Relaxed structures from a DFT study of the gas-phase reaction Al(CH3)3 + Si(OH)2(OSiH3)2 → Al(OSi(OH)(OSiH3)2)(CH3)2 + CH4; second reactant: a molecular model of a geminal silanol, surface modeled: silica

They can include metastable forms and fragments. Learned potentials proposed many of the starting structures.

The reactants' complex (1 Al, 3 C, 17 H, 4 O and 3 Si atoms, singlet), relaxed in ωB97X-D3(BJ):
28
pbc="F F F"
Al 1.634 -1.033 0.302
C 2.765 0.572 0.167
H 2.578 1.155 -0.752
H 2.642 1.254 1.026
H 3.833 0.291 0.14
C 1.125 -1.878 -1.42
H 0.399 -2.705 -1.312
H 2.022 -2.33 -1.881
H 0.745 -1.16 -2.17
C 1.883 -2.236 1.847
H 2.826 -2.804 1.754
H 1.947 -1.694 2.808
H 1.081 -2.992 1.944
O -0.152 -0.289 0.881
H -0.462 -0.722 1.685
Si -1.314 0.244 -0.208
O -1.932 -0.985 -1.061
H -1.312 -1.506 -1.586
O -2.505 0.876 0.674
Si -4.154 0.957 0.573
H -4.739 -0.348 0.964
H -4.6 2.015 1.509
H -4.554 1.298 -0.814
O -0.544 1.312 -1.123
Si 0.072 2.842 -1.005
H 0.567 3.082 0.371
H -1.014 3.805 -1.316
H 1.164 2.978 -1.994
